Relaxed structures from a DFT study of these cases:
- a 2-atom Ag cluster on α-cristobalite SiO2(101) with 4.9 F per nm²
- a single Ag adatom on α-cristobalite SiO2(101) with 4.9 F per nm²
- a 3-atom Ag cluster on α-cristobalite SiO2(101) with 4.9 F per nm²
- a 4-atom Ag cluster on α-cristobalite SiO2(101) with 4.9 F per nm²
- a 5-atom Ag cluster on α-cristobalite SiO2(101) with 4.9 F per nm²
- a 6-atom Ag cluster on α-cristobalite SiO2(101) with 4.9 F per nm²

They can include metastable forms and reference structures, such as a clean host or a free molecule. Learned potentials proposed many of the starting structures, and made any amorphous part.

A slab (Ag2F8H8O56Si32), relaxed in PBEsol with the first 40 atoms held:
106
Lattice="12.8567 0 0 -2.0524 12.6918 0 0 0 26.7" pbc="T T F"
H 7.08 2.814 2
H 3.353 5.987 2
H -0.375 9.16 2
H 8.755 12.333 2
H 1.73 0.184 2.474
H 10.859 3.357 2.474
H 7.132 6.53 2.474
H 3.405 9.703 2.474
O 5.86 1.102 3.332
O 2.133 4.275 3.332
O 11.262 7.448 3.332
O 7.535 10.621 3.332
Si 6.589 2.542 3.355
Si 2.862 5.715 3.355
Si -0.866 8.888 3.355
Si 8.264 12.061 3.355
Si 2.254 0.294 3.843
O 9.267 0.518 3.774
Si 11.383 3.467 3.843
O 5.539 3.691 3.774
Si 7.656 6.64 3.843
O 1.812 6.864 3.774
Si 3.929 9.813 3.843
O 10.941 10.037 3.774
O 0 2.816 3.898
O 9.129 5.989 3.898
O 5.402 9.162 3.898
O 1.675 12.335 3.898
Si 5.232 0.017 4.345
O 2.383 1.84 4.29
Si 1.505 3.19 4.345
O 11.512 5.013 4.29
Si 10.634 6.363 4.345
O 7.785 8.186 4.29
Si 6.907 9.536 4.345
O 4.058 11.359 4.29
O 7.806 2.578 4.414
O 4.078 5.75 4.414
O 0.351 8.923 4.414
O 9.48 12.096 4.414
Si 9.106 1.718 4.858
O 10.414 2.675 4.883
Si 5.379 4.891 4.858
O 6.686 5.849 4.882
Si 1.652 8.064 4.859
O 2.961 9.02 4.882
Si 10.782 11.238 4.858
O -0.768 12.195 4.882
O 5.261 0.638 5.846
O 1.533 3.814 5.845
O 10.663 6.982 5.848
O 6.941 10.154 5.849
O 8.9 1.129 6.353
O 5.175 4.302 6.353
O 1.441 7.482 6.355
O 10.586 10.652 6.356
Si 4.705 0.358 7.343
O 0.22 2.111 7.344
Si 0.972 3.547 7.342
Si 10.117 6.709 7.347
Si 6.379 9.882 7.344
O 1.919 11.604 7.343
O 9.354 5.279 7.359
O 5.637 8.443 7.35
O -0.079 4.708 7.748
O 3.651 1.518 7.751
O 9.069 7.879 7.753
O 5.332 11.047 7.75
O 10.977 0.6 7.928
Si 9.509 1.279 7.853
O 7.25 3.771 7.932
Si 5.78 4.447 7.854
O 3.528 6.945 7.91
Si 2.054 7.616 7.855
O -0.196 10.137 7.944
Si -1.661 10.816 7.856
O 9.666 2.832 8.289
O 5.94 6 8.293
O 2.212 9.167 8.304
O -1.508 12.369 8.286
O 5.918 0.417 8.417
Si 12.483 1.003 8.357
O 2.187 3.585 8.414
Si 8.756 4.163 8.363
O 11.323 6.76 8.425
Si 5.03 7.332 8.354
O 7.584 9.924 8.431
Si 1.315 10.508 8.373
Si 3.49 2.722 8.825
Si -0.228 5.897 8.847
Si 8.907 9.086 8.817
Si 5.17 12.249 8.828
O 8.527 0.505 8.877
O 4.795 3.672 8.873
O 1.096 6.815 8.875
O 10.19 10.058 8.871
F 12.511 1.57 9.83
F 8.787 4.727 9.838
F 5.055 7.899 9.829
F 1.398 11.123 9.828
F 3.281 2.134 10.271
F -0.445 5.26 10.27
F 8.719 8.493 10.279
F 4.962 11.653 10.271
Ag 11.196 8.343 11.366
Ag 0.778 8.823 11.795

A slab (Ag2F8H8O56Si32), relaxed in rev-vdW-DF2 with the first 40 atoms held:
106
Lattice="12.8567 0 0 -2.0524 12.6918 0 0 0 26.7" pbc="T T F"
H 7.08 2.814 2
H 3.353 5.987 2
H -0.375 9.16 2
H 8.755 12.333 2
H 1.73 0.184 2.474
H 10.859 3.357 2.474
H 7.132 6.53 2.474
H 3.405 9.703 2.474
O 5.86 1.102 3.332
O 2.133 4.275 3.332
O 11.262 7.448 3.332
O 7.535 10.621 3.332
Si 6.589 2.542 3.355
Si 2.862 5.715 3.355
Si -0.866 8.888 3.355
Si 8.264 12.061 3.355
Si 2.254 0.294 3.843
O 9.267 0.518 3.774
Si 11.383 3.467 3.843
O 5.539 3.691 3.774
Si 7.656 6.64 3.843
O 1.812 6.864 3.774
Si 3.929 9.813 3.843
O 10.941 10.037 3.774
O 0 2.816 3.898
O 9.129 5.989 3.898
O 5.402 9.162 3.898
O 1.675 12.335 3.898
Si 5.232 0.017 4.345
O 2.383 1.84 4.29
Si 1.505 3.19 4.345
O 11.512 5.013 4.29
Si 10.634 6.363 4.345
O 7.785 8.186 4.29
Si 6.907 9.536 4.345
O 4.058 11.359 4.29
O 7.806 2.578 4.414
O 4.078 5.75 4.414
O 0.351 8.923 4.414
O 9.48 12.096 4.414
Si 9.105 1.715 4.865
O 10.415 2.674 4.892
Si 5.377 4.888 4.865
O 6.688 5.848 4.892
Si 1.65 8.061 4.866
O 2.962 9.019 4.891
Si 10.78 11.234 4.864
O -0.767 12.194 4.891
O 5.263 0.655 5.844
O 1.536 3.825 5.844
O 10.663 6.996 5.846
O 6.939 10.167 5.848
O 8.89 1.112 6.357
O 5.164 4.285 6.356
O 1.432 7.464 6.359
O 10.573 10.632 6.357
Si 4.687 0.362 7.334
O 0.215 2.097 7.319
Si 0.958 3.544 7.335
O 9.35 5.266 7.329
Si 10.097 6.711 7.34
O 5.627 8.432 7.324
Si 6.36 9.883 7.338
O 1.908 11.599 7.308
O 3.62 1.515 7.743
O -0.105 4.702 7.736
O 9.033 7.871 7.747
O 5.297 11.041 7.742
O 10.977 0.572 7.927
Si 9.506 1.257 7.858
O 7.249 3.745 7.928
Si 5.777 4.427 7.859
O 3.523 6.918 7.919
Si 2.05 7.601 7.86
O -0.199 10.101 7.938
Si -1.667 10.788 7.858
Si 12.488 0.984 8.343
O 9.675 2.817 8.284
Si 8.761 4.15 8.347
O 5.947 5.987 8.287
Si 5.033 7.32 8.343
O 2.222 9.159 8.293
Si 1.317 10.5 8.348
O -1.5 12.348 8.279
O 5.892 0.417 8.423
O 2.163 3.586 8.424
O 11.299 6.762 8.429
O 7.559 9.93 8.435
Si 3.468 2.715 8.832
Si -0.252 5.89 8.841
Si 8.878 9.076 8.824
Si 5.144 12.24 8.832
O 8.513 0.488 8.882
O 4.783 3.657 8.879
O 1.072 6.817 8.882
O 10.18 10.032 8.876
F 12.524 1.572 9.815
F 8.797 4.738 9.82
F 5.066 7.909 9.816
F 1.388 11.128 9.802
F 3.256 2.112 10.276
F -0.47 5.254 10.27
F 8.685 8.474 10.281
F 4.93 11.631 10.274
Ag 11.286 8.441 11.655
Ag 0.94 8.748 12.031

A slab (Ag2F8H8O56Si32), relaxed in PBEsol with the first 40 atoms held:
106
Lattice="12.8567 0 0 -2.0524 12.6918 0 0 0 26.7" pbc="T T F"
H 7.08 2.814 2
H 3.353 5.987 2
H -0.375 9.16 2
H 8.755 12.333 2
H 1.73 0.184 2.474
H 10.859 3.357 2.474
H 7.132 6.53 2.474
H 3.405 9.703 2.474
O 5.86 1.102 3.332
O 2.133 4.275 3.332
O 11.262 7.448 3.332
O 7.535 10.621 3.332
Si 6.589 2.542 3.355
Si 2.862 5.715 3.355
Si -0.866 8.888 3.355
Si 8.264 12.061 3.355
Si 2.254 0.294 3.843
O 9.267 0.518 3.774
Si 11.383 3.467 3.843
O 5.539 3.691 3.774
Si 7.656 6.64 3.843
O 1.812 6.864 3.774
Si 3.929 9.813 3.843
O 10.941 10.037 3.774
O 0 2.816 3.898
O 9.129 5.989 3.898
O 5.402 9.162 3.898
O 1.675 12.335 3.898
Si 5.232 0.017 4.345
O 2.383 1.84 4.29
Si 1.505 3.19 4.345
O 11.512 5.013 4.29
Si 10.634 6.363 4.345
O 7.785 8.186 4.29
Si 6.907 9.536 4.345
O 4.058 11.359 4.29
O 7.806 2.578 4.414
O 4.078 5.75 4.414
O 0.351 8.923 4.414
O 9.48 12.096 4.414
Si 9.106 1.718 4.858
O 10.414 2.675 4.883
Si 5.379 4.891 4.858
O 6.686 5.849 4.882
Si 1.653 8.064 4.859
O 2.961 9.02 4.882
Si 10.781 11.237 4.858
O -0.768 12.193 4.883
O 5.268 0.646 5.843
O 1.533 3.814 5.845
O 10.667 6.984 5.846
O 6.938 10.161 5.845
O 8.902 1.128 6.354
O 5.177 4.301 6.353
O 1.448 7.483 6.356
O 10.574 10.654 6.361
Si 4.726 0.353 7.342
O 0.251 2.093 7.35
Si 0.988 3.538 7.346
O 1.963 11.59 7.333
O 9.383 5.274 7.368
Si 10.137 6.706 7.351
O 5.697 8.44 7.387
Si 6.41 9.892 7.351
Si 9.521 1.276 7.85
O 3.66 1.498 7.762
Si 5.795 4.437 7.85
O -0.073 4.685 7.764
O 9.082 7.869 7.763
Si -1.639 10.806 7.845
O 5.352 11.039 7.773
O 10.991 0.596 7.912
O 7.269 3.766 7.909
O 3.559 6.957 7.885
Si 2.077 7.612 7.851
O -0.168 10.142 7.89
O 9.683 2.827 8.288
O 5.955 5.986 8.3
O 2.224 9.159 8.311
O -1.508 12.35 8.303
O 5.943 0.423 8.41
Si 12.492 0.993 8.358
O 2.211 3.583 8.407
Si 8.77 4.156 8.361
O 11.358 6.769 8.413
Si 5.055 7.324 8.364
O 7.648 9.969 8.399
Si 1.338 10.505 8.363
Si 3.507 2.712 8.827
Si -0.206 5.891 8.847
Si 8.924 9.078 8.822
Si 5.188 12.252 8.838
O 8.548 0.503 8.882
O 4.82 3.652 8.87
O 1.134 6.786 8.865
O 10.258 10.003 8.891
F 12.508 1.559 9.831
F 8.782 4.712 9.839
F 5.056 7.873 9.846
F 1.381 11.139 9.807
F 3.29 2.137 10.276
F -0.434 5.278 10.278
F 8.705 8.516 10.28
F 4.972 11.671 10.286
Ag -1.159 9.015 10.861
Ag 0.873 8.252 12.146

A slab (Ag2F8H8O56Si32), relaxed in rev-vdW-DF2 with the first 40 atoms held:
106
Lattice="12.8567 0 0 -2.0524 12.6918 0 0 0 26.7" pbc="T T F"
H 7.08 2.814 2
H 3.353 5.987 2
H -0.375 9.16 2
H 8.755 12.333 2
H 1.73 0.184 2.474
H 10.859 3.357 2.474
H 7.132 6.53 2.474
H 3.405 9.703 2.474
O 5.86 1.102 3.332
O 2.133 4.275 3.332
O 11.262 7.448 3.332
O 7.535 10.621 3.332
Si 6.589 2.542 3.355
Si 2.862 5.715 3.355
Si -0.866 8.888 3.355
Si 8.264 12.061 3.355
Si 2.254 0.294 3.843
O 9.267 0.518 3.774
Si 11.383 3.467 3.843
O 5.539 3.691 3.774
Si 7.656 6.64 3.843
O 1.812 6.864 3.774
Si 3.929 9.813 3.843
O 10.941 10.037 3.774
O 0 2.816 3.898
O 9.129 5.989 3.898
O 5.402 9.162 3.898
O 1.675 12.335 3.898
Si 5.232 0.017 4.345
O 2.383 1.84 4.29
Si 1.505 3.19 4.345
O 11.512 5.013 4.29
Si 10.634 6.363 4.345
O 7.785 8.186 4.29
Si 6.907 9.536 4.345
O 4.058 11.359 4.29
O 7.806 2.578 4.414
O 4.078 5.75 4.414
O 0.351 8.923 4.414
O 9.48 12.096 4.414
Si 9.104 1.714 4.865
O 10.415 2.674 4.892
Si 5.377 4.888 4.865
O 6.688 5.848 4.892
Si 1.65 8.061 4.865
O 2.962 9.019 4.891
Si 10.78 11.234 4.864
O -0.766 12.193 4.892
O 5.266 0.66 5.842
O 1.535 3.825 5.844
O 10.665 6.996 5.846
O 6.938 10.171 5.846
O 8.891 1.11 6.357
O 5.165 4.284 6.356
O 1.434 7.463 6.358
O 10.568 10.634 6.36
Si 4.7 0.358 7.333
O 0.234 2.086 7.322
Si 0.967 3.538 7.338
O 9.369 5.261 7.337
Si 10.11 6.708 7.344
O 5.662 8.428 7.341
Si 6.378 9.886 7.342
O 1.935 11.588 7.301
O -0.104 4.686 7.747
O 3.624 1.502 7.751
O 9.042 7.864 7.755
O 5.308 11.032 7.756
O 10.985 0.568 7.917
Si 9.513 1.252 7.857
O 7.261 3.74 7.913
Si 5.787 4.419 7.855
O 3.542 6.921 7.897
Si 2.064 7.595 7.856
O -0.182 10.104 7.909
Si -1.652 10.783 7.852
Si 12.494 0.978 8.343
O 9.684 2.811 8.285
Si 8.769 4.144 8.347
O 5.957 5.977 8.29
Si 5.047 7.313 8.345
O 2.231 9.152 8.296
Si 1.332 10.496 8.342
O -1.496 12.339 8.289
O 5.908 0.42 8.418
O 2.179 3.586 8.418
O 11.321 6.767 8.424
O 7.595 9.95 8.419
Si 3.478 2.709 8.832
Si -0.239 5.885 8.844
Si 8.893 9.073 8.825
Si 5.154 12.238 8.837
O 8.526 0.482 8.884
O 4.799 3.643 8.876
O 1.097 6.795 8.876
O 10.218 10.006 8.886
F 12.52 1.565 9.816
F 8.792 4.725 9.822
F 5.065 7.891 9.822
F 1.385 11.136 9.789
F 3.26 2.115 10.279
F -0.463 5.262 10.277
F 8.69 8.49 10.285
F 4.931 11.638 10.282
Ag -1.218 8.954 11.282
Ag 1.091 8.373 12.21

A slab (Ag3F8H8O56Si32, net moment 1 μB), relaxed in r2SCAN+rVV10 with the first 40 atoms held:
107
Lattice="12.8567 0 0 -2.0524 12.6918 0 0 0 26.7" pbc="T T F"
H 7.08 2.814 2
H 3.353 5.987 2
H -0.375 9.16 2
H 8.755 12.333 2
H 1.73 0.184 2.474
H 10.859 3.357 2.474
H 7.132 6.53 2.474
H 3.405 9.703 2.474
O 5.86 1.102 3.332
O 2.133 4.275 3.332
O 11.262 7.448 3.332
O 7.535 10.621 3.332
Si 6.589 2.542 3.355
Si 2.862 5.715 3.355
Si -0.866 8.888 3.355
Si 8.264 12.061 3.355
Si 2.254 0.294 3.843
O 9.267 0.518 3.774
Si 11.383 3.467 3.843
O 5.539 3.691 3.774
Si 7.656 6.64 3.843
O 1.812 6.864 3.774
Si 3.929 9.813 3.843
O 10.941 10.037 3.774
O 0 2.816 3.898
O 9.129 5.989 3.898
O 5.402 9.162 3.898
O 1.675 12.335 3.898
Si 5.232 0.017 4.345
O 2.383 1.84 4.29
Si 1.505 3.19 4.345
O 11.512 5.013 4.29
Si 10.634 6.363 4.345
O 7.785 8.186 4.29
Si 6.907 9.536 4.345
O 4.058 11.359 4.29
O 7.806 2.578 4.414
O 4.078 5.75 4.414
O 0.351 8.923 4.414
O 9.48 12.096 4.414
Si 9.106 1.721 4.843
Si 5.376 4.891 4.847
Si 1.648 8.064 4.846
Si 10.778 11.238 4.847
O 10.409 2.676 4.866
O 6.68 5.847 4.866
O 2.953 9.019 4.867
O -0.774 12.192 4.866
O 5.256 0.641 5.836
O 1.545 3.829 5.829
O 10.658 6.99 5.835
O 6.93 10.162 5.835
O 8.914 1.131 6.329
O 5.18 4.295 6.333
O 1.441 7.467 6.33
O 10.572 10.653 6.335
Si 4.694 0.356 7.321
O 0.249 2.085 7.262
Si 0.979 3.528 7.307
O 9.353 5.272 7.306
Si 10.095 6.708 7.322
O 5.636 8.433 7.308
Si 6.371 9.873 7.321
O 1.905 11.609 7.311
O 3.647 1.511 7.734
O -0.082 4.67 7.723
O 9.057 7.866 7.741
O 5.31 11.015 7.735
Si 9.511 1.278 7.825
Si 5.778 4.441 7.83
Si 2.046 7.608 7.824
Si -1.679 10.792 7.83
O 10.989 0.634 7.906
O 7.249 3.783 7.913
O 3.518 6.95 7.89
O -0.21 10.129 7.892
O 5.919 5.994 8.249
O 2.185 9.159 8.249
Si 12.505 0.997 8.288
O 9.654 2.831 8.251
Si 8.757 4.167 8.319
Si 5.026 7.329 8.309
Si 1.299 10.499 8.31
O -1.528 12.346 8.253
O 5.902 0.39 8.389
O 2.178 3.562 8.386
O 11.312 6.73 8.383
O 7.583 9.917 8.385
O 8.511 0.477 8.791
Si 3.487 2.717 8.796
O 4.784 3.664 8.829
Si -0.241 5.877 8.785
O 1.063 6.817 8.825
Si 8.89 9.074 8.806
O 10.195 10.011 8.833
Si 5.158 12.232 8.785
F -0.252 1.652 9.726
F 8.832 4.763 9.772
F 5.059 7.909 9.769
F 1.342 11.077 9.771
F 3.279 2.131 10.234
F -0.452 5.269 10.217
F 8.68 8.479 10.238
F 4.961 11.654 10.232
Ag 10.537 2.145 11.361
Ag 7.94 12.277 11.568
Ag 8.058 1.631 11.899

A slab (Ag3F8H8O56Si32, net moment 1 μB), relaxed in r2SCAN+rVV10 with the first 40 atoms held:
107
Lattice="12.8567 0 0 -2.0524 12.6918 0 0 0 26.7" pbc="T T F"
H 7.08 2.814 2
H 3.353 5.987 2
H -0.375 9.16 2
H 8.755 12.333 2
H 1.73 0.184 2.474
H 10.859 3.357 2.474
H 7.132 6.53 2.474
H 3.405 9.703 2.474
O 5.86 1.102 3.332
O 2.133 4.275 3.332
O 11.262 7.448 3.332
O 7.535 10.621 3.332
Si 6.589 2.542 3.355
Si 2.862 5.715 3.355
Si -0.866 8.888 3.355
Si 8.264 12.061 3.355
Si 2.254 0.294 3.843
O 9.267 0.518 3.774
Si 11.383 3.467 3.843
O 5.539 3.691 3.774
Si 7.656 6.64 3.843
O 1.812 6.864 3.774
Si 3.929 9.813 3.843
O 10.941 10.037 3.774
O 0 2.816 3.898
O 9.129 5.989 3.898
O 5.402 9.162 3.898
O 1.675 12.335 3.898
Si 5.232 0.017 4.345
O 2.383 1.84 4.29
Si 1.505 3.19 4.345
O 11.512 5.013 4.29
Si 10.634 6.363 4.345
O 7.785 8.186 4.29
Si 6.907 9.536 4.345
O 4.058 11.359 4.29
O 7.806 2.578 4.414
O 4.078 5.75 4.414
O 0.351 8.923 4.414
O 9.48 12.096 4.414
Si 9.104 1.719 4.847
Si 5.378 4.894 4.843
Si 1.65 8.064 4.847
Si 10.778 11.237 4.846
O 10.409 2.672 4.866
O 6.681 5.849 4.865
O 2.953 9.02 4.866
O -0.774 12.191 4.867
O 5.253 0.642 5.835
O 1.528 3.812 5.837
O 10.675 7.002 5.829
O 6.931 10.164 5.835
O 8.897 1.134 6.335
O 5.186 4.303 6.328
O 1.453 7.467 6.333
O 10.569 10.639 6.33
Si 4.692 0.352 7.32
O 0.227 2.087 7.309
Si 0.965 3.525 7.322
O 9.38 5.253 7.26
Si 10.107 6.698 7.306
O 5.622 8.441 7.296
Si 6.365 9.878 7.319
O 1.905 11.604 7.304
O 3.628 1.492 7.735
O -0.082 4.68 7.733
O 9.044 7.838 7.722
O 5.326 11.035 7.741
Si 9.498 1.271 7.831
Si 5.783 4.446 7.824
Si 2.047 7.613 7.831
Si -1.687 10.778 7.825
O 10.968 0.608 7.896
O 7.26 3.802 7.904
O 3.519 6.957 7.919
O -0.214 10.122 7.894
O 5.924 6 8.249
Si 12.477 0.979 8.311
O 9.65 2.823 8.259
Si 8.775 4.168 8.288
Si 5.03 7.338 8.313
O 2.186 9.166 8.253
Si 1.295 10.502 8.308
O -1.549 12.329 8.254
O 5.901 0.393 8.386
O 2.171 3.557 8.392
O 11.304 6.731 8.386
O 7.579 9.897 8.384
O 8.513 0.491 8.832
Si 3.481 2.709 8.787
O 4.784 3.643 8.789
Si -0.243 5.886 8.796
O 1.053 6.835 8.828
Si 8.883 9.045 8.783
O 10.186 9.986 8.826
Si 5.157 12.243 8.804
F 8.873 4.824 9.725
F 12.521 1.558 9.771
F 5.117 7.945 9.763
F 1.329 11.086 9.766
F 3.291 2.131 10.235
F -0.45 5.301 10.234
F 8.671 8.437 10.216
F 4.951 11.65 10.238
Ag 6.762 5.455 11.361
Ag 6.231 2.904 11.62
Ag 4.263 4.932 11.838

A slab (Ag3F8H8O56Si32, net moment 1 μB), relaxed in r2SCAN+rVV10 with the first 40 atoms held:
107
Lattice="12.8567 0 0 -2.0524 12.6918 0 0 0 26.7" pbc="T T F"
H 7.08 2.814 2
H 3.353 5.987 2
H -0.375 9.16 2
H 8.755 12.333 2
H 1.73 0.184 2.474
H 10.859 3.357 2.474
H 7.132 6.53 2.474
H 3.405 9.703 2.474
O 5.86 1.102 3.332
O 2.133 4.275 3.332
O 11.262 7.448 3.332
O 7.535 10.621 3.332
Si 6.589 2.542 3.355
Si 2.862 5.715 3.355
Si -0.866 8.888 3.355
Si 8.264 12.061 3.355
Si 2.254 0.294 3.843
O 9.267 0.518 3.774
Si 11.383 3.467 3.843
O 5.539 3.691 3.774
Si 7.656 6.64 3.843
O 1.812 6.864 3.774
Si 3.929 9.813 3.843
O 10.941 10.037 3.774
O 0 2.816 3.898
O 9.129 5.989 3.898
O 5.402 9.162 3.898
O 1.675 12.335 3.898
Si 5.232 0.017 4.345
O 2.383 1.84 4.29
Si 1.505 3.19 4.345
O 11.512 5.013 4.29
Si 10.634 6.363 4.345
O 7.785 8.186 4.29
Si 6.907 9.536 4.345
O 4.058 11.359 4.29
O 7.806 2.578 4.414
O 4.078 5.75 4.414
O 0.351 8.923 4.414
O 9.48 12.096 4.414
Si 9.105 1.719 4.847
Si 5.376 4.891 4.848
Si 1.648 8.064 4.846
Si 10.778 11.237 4.845
O 10.409 2.675 4.866
O 6.68 5.847 4.866
O 2.953 9.019 4.868
O -0.774 12.192 4.867
O 5.258 0.641 5.836
O 1.541 3.83 5.83
O 10.67 7.004 5.829
O 6.931 10.162 5.835
O 8.913 1.126 6.333
O 5.178 4.296 6.334
O 1.442 7.469 6.332
O 10.571 10.643 6.33
Si 4.707 0.367 7.328
O 0.253 2.088 7.278
Si 0.984 3.528 7.312
O 9.347 5.278 7.26
Si 10.089 6.713 7.305
O 5.624 8.456 7.321
Si 6.371 9.89 7.324
O 1.915 11.62 7.331
O 3.659 1.525 7.736
O -0.084 4.667 7.734
O 9.051 7.869 7.727
O 5.327 11.047 7.734
Si 9.519 1.287 7.827
Si 5.777 4.452 7.83
Si 2.047 7.615 7.826
Si -1.673 10.787 7.82
O 10.992 0.631 7.909
O 7.247 3.792 7.914
O 3.516 6.953 7.899
O -0.203 10.124 7.882
O 9.667 2.851 8.214
O 5.923 6.008 8.239
O -1.521 12.34 8.239
Si 12.509 0.991 8.296
Si 8.762 4.177 8.287
Si 5.025 7.339 8.314
O 2.189 9.165 8.252
Si 1.301 10.505 8.316
O 5.921 0.415 8.389
O 2.182 3.572 8.389
O 11.297 6.725 8.381
O 7.588 9.926 8.385
O 8.535 0.496 8.821
Si 3.494 2.728 8.802
O 4.786 3.683 8.836
Si -0.245 5.889 8.771
O 1.054 6.828 8.827
Si 8.892 9.075 8.793
O 10.199 10.011 8.829
Si 5.174 12.256 8.799
F -0.259 1.601 9.746
F 8.864 4.82 9.724
F 5.059 7.906 9.779
F 1.324 11.069 9.783
F 3.282 2.139 10.237
F -0.474 5.288 10.219
F 8.689 8.48 10.227
F 4.972 11.664 10.235
Ag 10.947 3.466 11.392
Ag 8.929 1.841 11.748
Ag 11.209 1.813 13.378

A slab (Ag3F8H8O56Si32, net moment 1 μB), relaxed in r2SCAN+rVV10 with the first 40 atoms held:
107
Lattice="12.8567 0 0 -2.0524 12.6918 0 0 0 26.7" pbc="T T F"
H 7.08 2.814 2
H 3.353 5.987 2
H -0.375 9.16 2
H 8.755 12.333 2
H 1.73 0.184 2.474
H 10.859 3.357 2.474
H 7.132 6.53 2.474
H 3.405 9.703 2.474
O 5.86 1.102 3.332
O 2.133 4.275 3.332
O 11.262 7.448 3.332
O 7.535 10.621 3.332
Si 6.589 2.542 3.355
Si 2.862 5.715 3.355
Si -0.866 8.888 3.355
Si 8.264 12.061 3.355
Si 2.254 0.294 3.843
O 9.267 0.518 3.774
Si 11.383 3.467 3.843
O 5.539 3.691 3.774
Si 7.656 6.64 3.843
O 1.812 6.864 3.774
Si 3.929 9.813 3.843
O 10.941 10.037 3.774
O 0 2.816 3.898
O 9.129 5.989 3.898
O 5.402 9.162 3.898
O 1.675 12.335 3.898
Si 5.232 0.017 4.345
O 2.383 1.84 4.29
Si 1.505 3.19 4.345
O 11.512 5.013 4.29
Si 10.634 6.363 4.345
O 7.785 8.186 4.29
Si 6.907 9.536 4.345
O 4.058 11.359 4.29
O 7.806 2.578 4.414
O 4.078 5.75 4.414
O 0.351 8.923 4.414
O 9.48 12.096 4.414
Si 9.106 1.72 4.846
Si 5.376 4.892 4.846
Si 1.649 8.064 4.845
Si 10.778 11.238 4.846
O 10.407 2.676 4.865
O 6.679 5.847 4.865
O 2.953 9.02 4.866
O -0.774 12.191 4.865
O 5.258 0.64 5.837
O 1.539 3.829 5.829
O 10.654 6.991 5.834
O 6.938 10.161 5.836
O 8.922 1.127 6.334
O 5.173 4.298 6.331
O 1.444 7.469 6.329
O 10.573 10.648 6.332
Si 4.681 0.362 7.317
O 0.232 2.099 7.271
Si 0.967 3.539 7.309
O 9.338 5.291 7.317
Si 10.091 6.721 7.323
O 5.631 8.444 7.31
Si 6.375 9.877 7.319
O 1.889 11.619 7.305
O 3.644 1.524 7.725
O -0.081 4.693 7.722
O 9.052 7.885 7.731
O 5.318 11.033 7.718
Si 9.517 1.294 7.831
Si 5.771 4.447 7.827
Si 2.044 7.619 7.823
Si -1.681 10.797 7.826
O 10.986 0.639 7.933
O 7.24 3.786 7.904
O 3.515 6.961 7.896
O -0.213 10.129 7.896
O 9.646 2.848 8.238
O 5.914 6 8.245
O 2.189 9.173 8.238
O -1.525 12.352 8.233
Si 12.507 1.005 8.304
Si 8.746 4.177 8.319
Si 5.024 7.336 8.309
Si 1.294 10.506 8.307
O 5.887 0.386 8.394
O 2.172 3.572 8.382
O 11.307 6.746 8.383
O 7.574 9.925 8.397
O 8.501 0.506 8.803
Si 3.479 2.727 8.792
O 4.778 3.672 8.828
Si -0.245 5.896 8.789
O 1.057 6.841 8.826
Si 8.888 9.082 8.808
O 10.192 10.018 8.828
Si 5.158 12.249 8.76
F -0.213 1.638 9.74
F 8.787 4.754 9.779
F 5.065 7.919 9.769
F 1.347 11.083 9.769
F 3.275 2.132 10.226
F -0.446 5.301 10.223
F 8.674 8.469 10.232
F 5.002 11.655 10.219
Ag 7.312 11.976 11.41
Ag 9.885 11.885 11.662
Ag 10.455 1.607 11.893

A slab (Ag3F8H8O56Si32, net moment 1 μB), relaxed in r2SCAN+rVV10 with the first 40 atoms held:
107
Lattice="12.8567 0 0 -2.0524 12.6918 0 0 0 26.7" pbc="T T F"
H 7.08 2.814 2
H 3.353 5.987 2
H -0.375 9.16 2
H 8.755 12.333 2
H 1.73 0.184 2.474
H 10.859 3.357 2.474
H 7.132 6.53 2.474
H 3.405 9.703 2.474
O 5.86 1.102 3.332
O 2.133 4.275 3.332
O 11.262 7.448 3.332
O 7.535 10.621 3.332
Si 6.589 2.542 3.355
Si 2.862 5.715 3.355
Si -0.866 8.888 3.355
Si 8.264 12.061 3.355
Si 2.254 0.294 3.843
O 9.267 0.518 3.774
Si 11.383 3.467 3.843
O 5.539 3.691 3.774
Si 7.656 6.64 3.843
O 1.812 6.864 3.774
Si 3.929 9.813 3.843
O 10.941 10.037 3.774
O 0 2.816 3.898
O 9.129 5.989 3.898
O 5.402 9.162 3.898
O 1.675 12.335 3.898
Si 5.232 0.017 4.345
O 2.383 1.84 4.29
Si 1.505 3.19 4.345
O 11.512 5.013 4.29
Si 10.634 6.363 4.345
O 7.785 8.186 4.29
Si 6.907 9.536 4.345
O 4.058 11.359 4.29
O 7.806 2.578 4.414
O 4.078 5.75 4.414
O 0.351 8.923 4.414
O 9.48 12.096 4.414
Si 9.103 1.718 4.846
Si 5.376 4.891 4.845
Si 1.649 8.065 4.846
Si 10.781 11.239 4.845
O 10.407 2.673 4.867
O 6.68 5.846 4.866
O 2.954 9.019 4.865
O -0.775 12.195 4.864
O 5.263 0.656 5.829
O 1.521 3.816 5.836
O 10.667 6.983 5.838
O 6.936 10.157 5.839
O 8.898 1.123 6.332
O 5.17 4.296 6.328
O 1.442 7.474 6.33
O 10.595 10.646 6.332
Si 4.685 0.358 7.305
O 0.198 2.107 7.304
Si 0.95 3.538 7.32
O 9.355 5.259 7.307
Si 10.095 6.695 7.318
O 5.61 8.433 7.287
Si 6.35 9.869 7.314
O 1.897 11.609 7.256
O 3.636 1.51 7.722
O -0.094 4.697 7.733
O 9.034 7.848 7.711
O 5.309 11.028 7.724
Si 9.488 1.265 7.831
Si 5.764 4.44 7.825
Si 2.04 7.619 7.826
Si -1.673 10.808 7.831
O 10.957 0.604 7.915
O 7.235 3.782 7.903
O 3.508 6.952 7.903
O -0.204 10.153 7.938
O 5.91 5.994 8.246
O 2.193 9.173 8.239
O -1.545 12.361 8.244
Si 12.465 0.999 8.316
O 9.63 2.816 8.257
Si 8.745 4.156 8.312
Si 5.017 7.33 8.302
Si 1.319 10.521 8.301
O 5.887 0.384 8.382
O 2.162 3.559 8.386
O 11.289 6.743 8.405
O 7.545 9.882 8.403
O 8.493 0.485 8.827
Si 3.471 2.713 8.789
O 4.772 3.661 8.822
Si -0.25 5.897 8.808
O 1.055 6.83 8.82
Si 8.876 9.061 8.759
O 10.163 10.015 8.794
Si 5.141 12.23 8.791
F 1.463 11.168 9.73
F 12.514 1.588 9.771
F 8.792 4.748 9.768
F 5.08 7.923 9.757
F 3.275 2.121 10.224
F -0.459 5.29 10.236
F 8.741 8.454 10.214
F 4.934 11.633 10.224
Ag 11.186 8.576 11.234
Ag 0.859 8.752 11.725
Ag -0.84 10.996 11.836
